Relaxed structures from a DFT study of a Si dangling bond (backed by three Si) near the interface of Al2O3 on Si(001)

They can include metastable forms and reference structures, such as a clean host or a free molecule. Learned potentials proposed many of the starting structures, and made any amorphous part.

A reaction's end (Al54H5O94Si104, net moment 1 μB), relaxed in HSE06:
257
Lattice="10.8885 0 0 0 10.8885 0 0.0498 0.3116 31.9149" pbc="T T T"
O 1.421 4.227 0.07
O 4.014 7.085 0.123
Si 0.214 5.286 0.539
Si 5.09 5.918 0.536
Si 5.989 10.423 0.506
Si 8.358 2.575 0.555
Si 10.683 0.451 0.692
Si 2.537 3.183 0.724
Si 3.02 8.241 0.729
Si 7.72 8.766 0.667
Si 6.853 1.335 1.846
Si 1.362 6.954 1.821
Si 9.541 4.166 1.887
Si 6.782 6.974 1.853
Si 9.481 9.705 1.899
Si 1.409 1.552 1.987
Si 4.093 4.34 1.99
Si 4.29 9.676 2.004
Si 2.83 0.157 3.247
Si 5.506 2.841 3.159
Si 8.187 5.596 3.174
Si 0.022 8.319 3.183
Si 10.875 2.865 3.339
Si 2.697 5.662 3.32
Si 8.194 0.145 3.358
Si 5.525 8.275 3.382
Si 4.146 1.544 4.607
Si 6.843 4.221 4.554
Si 9.545 6.965 4.569
Si 1.406 9.678 4.562
Si 9.548 1.511 4.696
Si 1.37 4.255 4.653
Si 4.091 6.966 4.683
Si 6.868 9.65 4.713
Si 0.062 0.137 5.968
Si 5.482 0.169 5.997
Si 2.761 2.885 5.971
Si 8.181 2.902 5.993
Si 0.012 5.626 5.98
Si 5.482 5.57 5.955
Si 2.739 8.347 5.993
Si 8.236 8.294 6.018
Si 1.405 1.511 7.335
Si 4.123 4.237 7.329
Si 9.552 4.258 7.348
Si 6.839 6.933 7.339
Si 9.601 9.681 7.344
Si 6.84 1.531 7.364
Si 1.389 6.978 7.35
Si 4.105 9.698 7.351
Si 2.749 0.159 8.713
Si 8.234 0.159 8.693
Si 0.031 2.876 8.688
Si 5.468 2.896 8.702
Si 2.773 5.605 8.684
Si 8.203 5.606 8.717
Si 0.052 8.345 8.715
Si 5.481 8.319 8.686
Si 4.111 1.528 10.044
Si 1.403 4.242 10.032
Si 9.563 7.002 10.05
Si 6.866 9.679 10.036
Si 9.571 1.521 10.088
Si 6.84 4.244 10.064
Si 4.134 6.955 10.066
Si 1.393 9.695 10.097
Si 5.52 0.191 11.351
Si 2.739 2.865 11.396
Si 8.17 2.874 11.425
Si 0.049 5.637 11.353
Si 5.534 5.629 11.437
Si 2.765 8.312 11.412
Si 8.209 8.335 11.436
Si 0.035 0.162 11.474
Si 4.161 4.201 12.696
Si 9.53 4.323 12.674
Si 4.195 9.697 12.664
Si 1.403 1.534 12.824
Si 6.819 1.503 12.817
Si 1.389 6.951 12.767
Si 9.523 9.702 12.839
Si 6.902 6.976 12.851
Si 10.837 2.982 14.005
Si 2.826 5.555 13.998
Si 2.876 11.016 14.036
Si 10.887 8.289 14.129
Si 5.538 8.438 14.085
Si 8.137 0.173 14.236
Si 5.455 2.878 14.153
Si 8.279 5.588 14.2
Si 1.429 4.222 15.32
Si 4.187 6.978 15.267
Si 1.464 9.673 15.316
Si 9.469 1.706 15.443
Si 4.106 1.496 15.546
Si 6.849 4.206 15.514
Si 9.605 6.96 15.644
Si 6.779 9.703 15.689
Si 0.476 0.663 16.219
Si 2.143 2.317 16.474
Si 5.741 5.919 16.626
Si 2.66 8.111 16.565
Si 0.501 5.813 16.721
Si 7.96 2.738 17.011
Si 8.002 8.122 16.984
Si 5.61 0.448 17.051
O 1.561 7.015 17.147
O 6.886 6.934 17.279
O 6.984 1.384 17.503
H 4.969 5.377 17.762
O 0.145 0.421 17.889
O 3.39 8.761 17.878
H 10.124 0.533 18.233
O 2.049 2.383 18.157
O 0.413 5.067 18.19
O 8.566 8.769 18.358
O 8.319 3.32 18.46
H 2.074 9.541 18.591
O 5.216 0.361 18.707
Al 1.488 0.892 19.167
Al 1.01 3.631 19.217
O 1.586 9.929 19.349
Al 7.033 0.868 19.369
Al 3.768 8.171 19.472
O 8.834 0.602 19.554
O 2.456 4.646 19.613
O 5.454 7.579 19.583
Al 1.138 6.017 19.724
O 0.361 2.091 19.834
O 5.37 4.681 19.826
O 7.912 5.573 19.862
Al 8.675 9.587 19.916
Al 6.251 6.106 20.044
O 2.247 7.432 20.033
Al 7.654 3.74 20.121
O 10.686 7.186 20.121
O 6.602 2.273 20.293
O 6.962 10.147 20.291
Al 4.409 0.202 20.361
O 2.825 1.004 20.416
Al 0.844 8.664 20.467
Al 3.869 4.392 20.574
O 0.207 4.691 20.55
O 4.304 9.381 20.645
Al 9.81 1.6 20.679
Al 9.122 6.569 20.712
O 10.219 9.634 20.781
Al 6.047 8.712 20.937
O 8.108 8.079 21.068
O 9.051 3.121 21.178
O 4.09 2.968 21.587
O 6.11 6.597 21.78
O 5.235 0.697 21.86
Al 2.722 1.878 21.976
Al 5.833 2.47 22.034
O 6.905 4.033 22.049
O 3.415 5.459 22.012
O 10.551 0.899 22.089
Al 10.446 4.404 22.149
O 1.368 9.177 22.143
O 9.074 5.655 22.247
O 1.482 3.123 22.361
Al 10.612 10.013 22.546
Al 4.659 6.442 22.748
O 6.23 9.116 22.706
O 7.357 1.646 22.883
Al 8.196 8.413 22.88
Al 6.668 10.91 22.872
Al 8.302 3.108 22.969
Al 2.17 4.624 22.98
O 0.721 5.594 23.047
Al 7.213 5.548 23.099
O 3.984 7.943 23.247
O 9.992 8.271 23.165
O 8.364 10.19 23.23
O 2.127 0.886 23.292
Al 2.429 8.735 23.431
Al 0.403 1.791 23.527
O 10.05 3.15 23.451
O 5.282 2.709 23.941
O 5.481 5.545 23.984
Al 10.9 6.966 23.953
O 7.642 7.127 23.953
O 7.937 4.326 24.31
Al 4.979 9.165 24.259
O 10.742 10.778 24.269
O 2.982 4.111 24.43
O 5.732 10.811 24.459
O 1.462 7.816 24.589
Al 4.746 4.176 24.696
O 3.208 9.764 24.677
Al 9.115 10.46 24.838
Al 2.137 0.42 25.059
Al 5.074 1.402 25.065
O 1.039 2.032 25.288
O 10.254 6.122 25.354
Al 8.864 5.037 25.59
Al 7.382 7.658 25.645
O 5.694 8.277 25.633
O 3.441 1.548 25.656
O 8.533 9.023 25.683
Al 2.327 3.123 25.847
O 8.523 0.579 26.175
Al 1.979 8.404 26.224
O 7.719 6.078 26.435
O 1.453 10.193 26.437
O 4.493 4.317 26.472
O 5.862 1.987 26.551
O 1.848 4.872 26.578
O 9.861 4.195 26.806
O 3.458 7.414 26.756
Al 0.27 5.712 26.919
Al 3.401 5.677 27.06
Al 7.339 1.347 27.181
O 0.78 7.488 27.187
Al 8.215 9.736 27.347
Al 5.183 8.093 27.414
Al 4.73 2.844 27.68
O 2.753 2.856 27.713
O 7.24 8.263 27.653
Al 0.415 10.835 27.749
O 9.928 9.704 27.921
Al 9.664 2.954 27.996
O 7.953 2.624 28.172
O 5.648 6.52 28.25
Al 7.609 6.565 28.162
O 7.045 10.861 28.215
O 10.612 1.497 28.328
O 4.689 9.405 28.379
O 9.421 6.871 28.534
Al 10.62 8.118 28.477
O 0.502 5.205 28.676
O 4.433 1.334 28.778
Al 1.902 4.177 28.821
O 3.32 5.251 28.832
O 1.797 10.933 28.937
Al 2.705 1.529 28.95
O 5.603 3.761 28.953
Al 5.451 10.729 29.133
O 7.956 5.202 29.28
Al 5 5.383 29.418
Al 7.286 3.617 29.534
Al 9.806 5.391 29.622
O 9.895 3.493 29.676
O 1.643 2.693 29.861
O 0.54 8.61 29.86
Al 10.854 2.069 30.181
Al 1.39 9.944 30.387
O 5.703 10.898 30.846
O 0.399 0.441 31.044
O 5.509 5.563 31.032
O 7.535 3.156 31.157
O 10.29 5.996 31.165
H 8.195 8.701 31.2
H 3.378 2.859 31.55
O 2.599 9.591 31.507
O 9.782 1.99 31.887

A reaction's end (Al54H5O94Si104, net moment 1 μB), relaxed in HSE06:
257
Lattice="10.8885 0 0 0 10.8885 0 0.0498 0.3116 31.9149" pbc="T T T"
O 1.413 4.212 0.07
O 4.009 7.075 0.117
Si 8.352 2.565 0.548
Si 0.207 5.271 0.536
Si 5.085 5.907 0.527
Si 5.984 10.409 0.498
Si 10.678 0.442 0.677
Si 2.531 3.166 0.713
Si 3.012 8.231 0.716
Si 7.715 8.75 0.655
Si 6.853 1.317 1.839
Si 1.361 6.937 1.812
Si 6.781 6.957 1.844
Si 9.54 4.146 1.887
Si 9.48 9.689 1.881
Si 1.406 1.535 1.979
Si 4.092 4.321 1.976
Si 4.286 9.659 1.997
Si 5.505 2.821 3.147
Si 2.827 0.139 3.24
Si 8.184 5.577 3.168
Si 0.019 8.3 3.17
Si 8.196 0.123 3.347
Si 10.877 2.843 3.337
Si 2.697 5.642 3.309
Si 5.523 8.255 3.374
Si 6.844 4.196 4.545
Si 1.406 9.651 4.55
Si 4.149 1.523 4.598
Si 1.378 4.233 4.646
Si 9.547 6.943 4.56
Si 9.553 1.48 4.692
Si 4.094 6.94 4.676
Si 6.872 9.627 4.704
Si 5.484 5.54 5.947
Si 0.065 0.099 5.964
Si 5.486 0.145 5.986
Si 2.771 2.864 5.967
Si 8.185 2.874 5.981
Si 0.016 5.602 5.97
Si 2.739 8.321 5.981
Si 8.24 8.269 6.011
Si 1.417 1.475 7.315
Si 4.138 4.209 7.336
Si 9.56 4.227 7.334
Si 1.395 6.95 7.341
Si 6.846 6.9 7.327
Si 9.605 9.643 7.35
Si 4.11 9.669 7.337
Si 6.848 1.502 7.356
Si 2.763 0.135 8.703
Si 8.235 0.128 8.691
Si 0.039 2.832 8.663
Si 5.49 2.866 8.711
Si 2.781 5.582 8.681
Si 8.21 5.57 8.706
Si 0.059 8.3 8.723
Si 5.484 8.286 8.668
Si 4.135 1.49 10.047
Si 1.416 4.188 10.001
Si 6.861 9.639 10.026
Si 9.583 1.489 10.078
Si 6.87 4.211 10.078
Si 4.145 6.935 10.064
Si 9.571 6.94 10.057
Si 1.405 9.672 10.082
Si 0.049 5.531 11.346
Si 5.532 0.143 11.372
Si 2.762 2.841 11.385
Si 5.543 5.596 11.433
Si 2.781 8.311 11.411
Si 8.209 8.297 11.419
Si 0.043 0.131 11.467
Si 8.214 2.841 11.452
Si 4.181 4.168 12.704
Si 1.397 6.886 12.681
Si 4.18 9.699 12.722
Si 1.422 1.513 12.803
Si 6.862 1.454 12.821
Si 9.596 4.225 12.77
Si 6.909 6.944 12.845
Si 9.522 9.661 12.818
Si 2.84 5.562 13.972
Si 10.866 8.173 14.034
Si 2.838 0.146 14.102
Si 5.481 2.823 14.149
Si 0.03 2.87 14.149
Si 5.543 8.404 14.111
Si 8.286 5.543 14.213
Si 8.191 11.026 14.274
Si 1.416 9.554 15.19
Si 4.194 6.94 15.293
Si 1.501 4.254 15.353
Si 6.874 4.138 15.513
Si 4.104 1.524 15.598
Si 9.589 1.553 15.6
Si 9.59 6.945 15.64
Si 6.786 9.678 15.7
Si 5.739 5.834 16.633
Si 2.658 8.128 16.555
Si 0.156 10.884 16.558
Si 0.504 5.84 16.716
Si 2.925 3.122 16.798
Si 8.006 2.68 17.033
Si 7.973 8.09 17.013
Si 5.614 0.436 17.06
O 1.547 7.049 17.127
O 6.88 6.875 17.239
O 1.423 0.655 17.314
H 10.194 10.045 17.44
O 6.985 1.362 17.505
H 4.99 5.306 17.786
O 3.352 8.811 17.861
O 0.393 5.125 18.187
O 2.285 2.745 18.267
O 8.457 8.689 18.428
O 8.311 3.316 18.466
H 1.835 9.652 18.582
O 5.205 0.352 18.7
Al 1.649 1.019 18.994
Al 0.998 3.718 19.223
O 1.358 10.033 19.337
Al 7.01 0.875 19.395
Al 3.715 8.21 19.456
O 8.769 0.584 19.591
O 0.337 2.087 19.571
O 5.401 7.589 19.559
O 2.39 4.805 19.717
O 5.299 4.703 19.825
Al 1.077 6.09 19.761
O 7.861 5.574 19.854
Al 8.609 9.611 19.932
Al 6.198 6.113 20.028
O 2.17 7.53 20.02
Al 7.654 3.736 20.126
O 10.622 7.224 20.139
O 6.556 2.296 20.283
O 6.888 10.154 20.33
O 2.851 1.027 20.362
Al 4.418 11.082 20.363
O 0.116 4.714 20.522
Al 0.768 8.731 20.47
Al 9.855 1.592 20.562
Al 3.819 4.444 20.608
Al 9.063 6.582 20.705
O 4.261 9.383 20.66
O 10.119 9.624 20.834
Al 6.009 8.679 20.959
O 8.042 8.077 21.087
O 9.053 3.089 21.152
O 4.056 3.002 21.593
O 6.06 6.626 21.764
O 5.191 0.722 21.871
Al 2.704 1.885 21.941
O 10.617 0.936 21.995
Al 5.801 2.494 22.027
O 6.898 4.043 22.033
Al 10.412 4.406 22.134
O 3.391 5.492 22.057
O 1.324 9.22 22.146
O 9.034 5.657 22.238
O 1.461 3.145 22.305
Al 10.571 10.06 22.533
O 6.185 9.127 22.724
Al 4.638 6.47 22.769
O 7.32 1.657 22.878
Al 8.289 3.098 22.948
Al 8.18 8.427 22.883
Al 6.633 10.919 22.853
Al 2.137 4.633 22.976
O 0.685 5.6 23.033
Al 7.205 5.551 23.093
O 9.966 8.293 23.193
O 8.331 10.209 23.212
O 2.125 0.914 23.281
O 3.954 7.966 23.259
O 10.033 3.147 23.438
Al 2.4 8.763 23.418
Al 0.382 1.788 23.5
O 5.262 2.736 23.934
Al 10.879 6.979 23.948
O 7.619 7.135 23.948
O 5.474 5.56 23.985
O 10.676 10.86 24.226
O 7.927 4.325 24.299
Al 4.959 9.187 24.257
O 2.95 4.125 24.429
O 5.717 10.83 24.461
O 1.444 7.829 24.577
Al 4.718 4.197 24.688
O 3.184 9.786 24.675
Al 9.068 10.492 24.82
Al 2.141 0.451 25.048
Al 5.068 1.427 25.054
O 1.032 2.044 25.274
O 10.24 6.128 25.35
Al 8.846 5.043 25.58
Al 7.361 7.67 25.637
O 5.673 8.292 25.633
O 3.437 1.569 25.657
O 8.503 9.048 25.67
Al 2.311 3.135 25.841
O 8.505 0.597 26.179
Al 1.959 8.421 26.207
O 7.705 6.09 26.428
O 1.419 10.213 26.409
O 5.851 2.009 26.545
O 4.472 4.335 26.466
O 1.827 4.879 26.591
O 9.84 4.207 26.806
O 3.437 7.429 26.751
Al 0.248 5.726 26.916
Al 3.382 5.693 27.056
Al 7.319 1.361 27.182
O 0.762 7.504 27.178
Al 8.196 9.749 27.338
Al 5.164 8.105 27.409
O 2.74 2.863 27.705
Al 4.712 2.856 27.669
O 7.227 8.274 27.65
Al 0.393 10.85 27.728
O 9.91 9.716 27.916
Al 9.644 2.966 27.994
O 7.935 2.631 28.18
O 5.631 6.531 28.244
Al 7.595 6.575 28.155
O 7.025 10.871 28.211
O 10.596 1.509 28.321
O 4.669 9.41 28.383
O 9.406 6.882 28.535
Al 10.603 8.131 28.47
O 0.482 5.22 28.675
O 4.419 1.342 28.774
Al 1.884 4.188 28.796
O 3.303 5.263 28.827
Al 2.69 1.536 28.937
O 5.586 3.769 28.946
O 1.781 10.937 28.918
Al 5.435 10.737 29.128
O 7.941 5.212 29.278
Al 4.984 5.391 29.406
Al 7.266 3.628 29.534
Al 9.791 5.399 29.619
O 9.882 3.501 29.675
O 1.63 2.703 29.848
O 0.523 8.612 29.858
Al 10.846 2.075 30.167
Al 1.385 9.944 30.369
O 5.691 10.896 30.843
O 0.398 0.444 31.031
O 5.502 5.556 31.022
O 7.522 3.163 31.158
O 10.276 5.989 31.171
H 8.187 8.682 31.189
H 3.368 2.84 31.539
O 2.587 9.583 31.498
O 9.772 1.981 31.879
